Relaxed structures: P63/mmc BN(0001) on P-3m1 Pr2O2S(0001)

7 cells of BN(0001) on 3 of Pr2O2S(0001), with [1-540] along [1-100]; the film is strained by +4.6% and +4.6% in the plane and +0.4% along its normal. The learned potential PET-MAD placed the film on the substrate, for up to three pairs of terminations. DFT then relaxed up to 6 Å on each side of the interface, with the rest of the substrate held and the rest of the film rigid, and the same atoms of each slab alone.

The interface (42 B, 42 N, 18 O, 18 Pr and 9 S atoms), relaxed in r2SCAN+rVV10:
129
Lattice="0 6.9228 0 -5.9954 -3.4614 0 0 0 51.84" pbc="T T F"
O -2.003 -1.157 6.746
O -4.002 2.304 6.746
O -0.005 2.304 6.746
Pr -4.003 -2.31 7.332
Pr -2.004 1.151 7.332
Pr -0.006 4.613 7.332
S -4.002 0.001 9.314
S -0.005 0.001 9.314
S -2.003 3.462 9.314
Pr -2.005 -1.156 11.282
Pr -4.003 2.305 11.282
Pr -0.006 2.305 11.282
O -3.997 -2.308 11.934
O -1.998 1.154 11.934
O 0 4.615 11.934
O -1.998 -1.154 13.708
O -3.997 2.308 13.708
O 0 2.308 13.708
Pr -3.997 -2.308 14.331
Pr -1.998 1.154 14.331
Pr 0 4.615 14.331
S -3.997 0 16.253
S 0 0 16.253
S -1.998 3.461 16.253
Pr -1.998 -1.154 18.176
Pr -3.997 2.308 18.176
Pr 0 2.308 18.176
O -3.997 -2.308 18.799
O -1.998 1.154 18.799
O 0 4.615 18.799
O -1.998 -1.154 20.572
O -3.997 2.308 20.572
O 0 2.308 20.572
Pr -3.997 -2.308 21.196
Pr -1.998 1.154 21.204
Pr 0 4.615 21.203
S -4.002 -0.05 23.13
S -5.948 3.483 23.13
S -2.039 3.492 23.13
Pr -3.999 2.258 25.06
Pr -0.042 2.337 25.06
Pr -1.952 5.794 25.059
O -1.998 1.155 25.423
O -5.995 1.155 25.458
O -3.996 -2.305 25.936
B -3.994 -2.305 27.456
N -5.183 -1.284 27.902
N -4.283 3.078 27.903
N -2.515 5.138 27.901
B -2.268 -0.328 28.081
B -4.872 0.165 28.11
N -0.839 0.17 28.094
N -3.428 0.649 28.097
B -0.573 1.663 28.081
B -3.146 2.136 28.082
B -5.694 2.622 28.108
N -1.718 2.652 28.097
B -1.415 4.144 28.108
N -5.992 1.157 28.239
B -5.124 -1.324 31.322
N -2.272 -0.334 31.318
N -4.84 0.16 31.323
B -0.844 0.16 31.32
B -3.414 0.654 31.321
B -5.983 1.149 31.318
N -0.558 1.643 31.318
N -3.128 2.138 31.318
N -5.697 2.633 31.322
B -1.701 2.633 31.32
B -4.27 3.129 31.321
N -1.416 4.116 31.323
N -3.985 4.611 31.323
B -2.559 5.104 31.32
N -5.123 -1.32 34.569
B -2.268 -0.331 34.569
B -4.838 0.164 34.569
N -0.841 0.164 34.569
N -3.41 0.658 34.569
N -5.98 1.153 34.569
B -0.555 1.647 34.569
B -3.125 2.142 34.569
B -5.694 2.636 34.569
N -1.697 2.636 34.569
N -4.267 3.131 34.569
B -1.412 4.12 34.569
B -3.981 4.614 34.569
N -2.554 5.109 34.569
B -5.123 -1.32 37.816
N -2.268 -0.331 37.816
N -4.838 0.164 37.816
B -0.841 0.164 37.816
B -3.41 0.658 37.816
B -5.98 1.153 37.816
N -0.555 1.647 37.816
N -3.125 2.142 37.816
N -5.694 2.636 37.816
B -1.697 2.636 37.816
B -4.267 3.131 37.816
N -1.412 4.12 37.816
N -3.981 4.614 37.816
B -2.554 5.109 37.816
N -5.128 -1.321 41.263
B -2.273 -0.332 41.262
B -4.842 0.162 41.262
N -0.845 0.162 41.263
N -3.415 0.657 41.263
N -5.984 1.151 41.263
B -0.56 1.646 41.262
B -3.129 2.14 41.262
B -5.699 2.635 41.262
N -1.702 2.635 41.263
N -4.271 3.129 41.263
B -1.417 4.118 41.262
B -3.986 4.613 41.262
N -2.558 5.107 41.263
B -5.105 -1.323 44.669
N -2.251 -0.334 44.67
N -4.82 0.161 44.67
B -0.823 0.161 44.669
B -3.392 0.655 44.669
B -5.962 1.15 44.669
N -0.538 1.644 44.67
N -3.107 2.139 44.67
N -5.676 2.633 44.67
B -1.679 2.633 44.669
B -4.249 3.128 44.669
N -1.394 4.117 44.67
N -3.964 4.611 44.67
B -2.536 5.106 44.669

The strained slab of P63/mmc BN(0001) alone (42 B and 42 N atoms), relaxed in r2SCAN+rVV10:
84
Lattice="0 6.9228 0 -5.9954 -3.4614 0 0 0 30.24" pbc="T T F"
N -5.101 -1.306 6.695
B -2.247 -0.317 6.698
B -4.816 0.177 6.697
N -0.819 0.177 6.695
N -3.389 0.672 6.695
N -5.958 1.166 6.695
B -0.534 1.661 6.697
B -3.103 2.155 6.697
B -5.673 2.65 6.697
N -1.676 2.65 6.695
N -4.245 3.144 6.695
B -1.39 4.133 6.698
B -3.959 4.628 6.697
N -2.532 5.122 6.695
B -5.105 -1.309 10.082
N -2.25 -0.32 10.083
N -4.819 0.175 10.082
B -0.822 0.175 10.082
B -3.392 0.669 10.083
B -5.961 1.164 10.082
N -0.537 1.658 10.082
N -3.106 2.153 10.083
N -5.676 2.647 10.082
B -1.679 2.647 10.082
B -4.248 3.142 10.083
N -1.393 4.131 10.082
N -3.963 4.625 10.083
B -2.535 5.12 10.083
B -3.974 -2.291 13.501
N -5.115 -1.302 13.501
B -2.261 -0.313 13.501
B -4.83 0.181 13.501
N -0.833 0.181 13.501
N -3.402 0.676 13.501
N -5.972 1.17 13.501
B -0.548 1.665 13.501
B -3.117 2.159 13.501
B -5.686 2.654 13.501
N -1.69 2.654 13.501
N -4.259 3.148 13.501
B -1.404 4.137 13.501
N -2.546 5.126 13.501
N -3.974 -2.291 16.748
B -5.115 -1.302 16.748
N -2.261 -0.313 16.748
N -4.83 0.181 16.748
B -0.833 0.181 16.748
B -3.402 0.676 16.748
B -5.972 1.17 16.748
N -0.548 1.665 16.748
N -3.117 2.159 16.748
N -5.686 2.654 16.748
B -1.69 2.654 16.748
B -4.259 3.148 16.748
N -1.404 4.137 16.748
B -2.546 5.126 16.748
B -3.978 -2.293 20.194
N -5.12 -1.304 20.195
B -2.265 -0.315 20.194
B -4.835 0.18 20.194
N -0.837 0.179 20.195
N -3.407 0.674 20.195
N -5.976 1.168 20.195
B -0.552 1.663 20.194
B -3.122 2.158 20.194
B -5.691 2.652 20.194
N -1.694 2.652 20.195
N -4.263 3.146 20.195
B -1.409 4.135 20.194
N -2.55 5.124 20.195
B -5.097 -1.305 23.601
N -2.243 -0.316 23.602
N -4.812 0.178 23.602
B -0.815 0.178 23.601
B -3.384 0.673 23.601
B -5.954 1.167 23.601
N -0.53 1.662 23.602
N -3.099 2.156 23.602
N -5.669 2.65 23.602
B -1.671 2.65 23.601
B -4.241 3.145 23.601
N -1.386 4.134 23.602
N -3.956 4.628 23.602
B -2.528 5.123 23.601
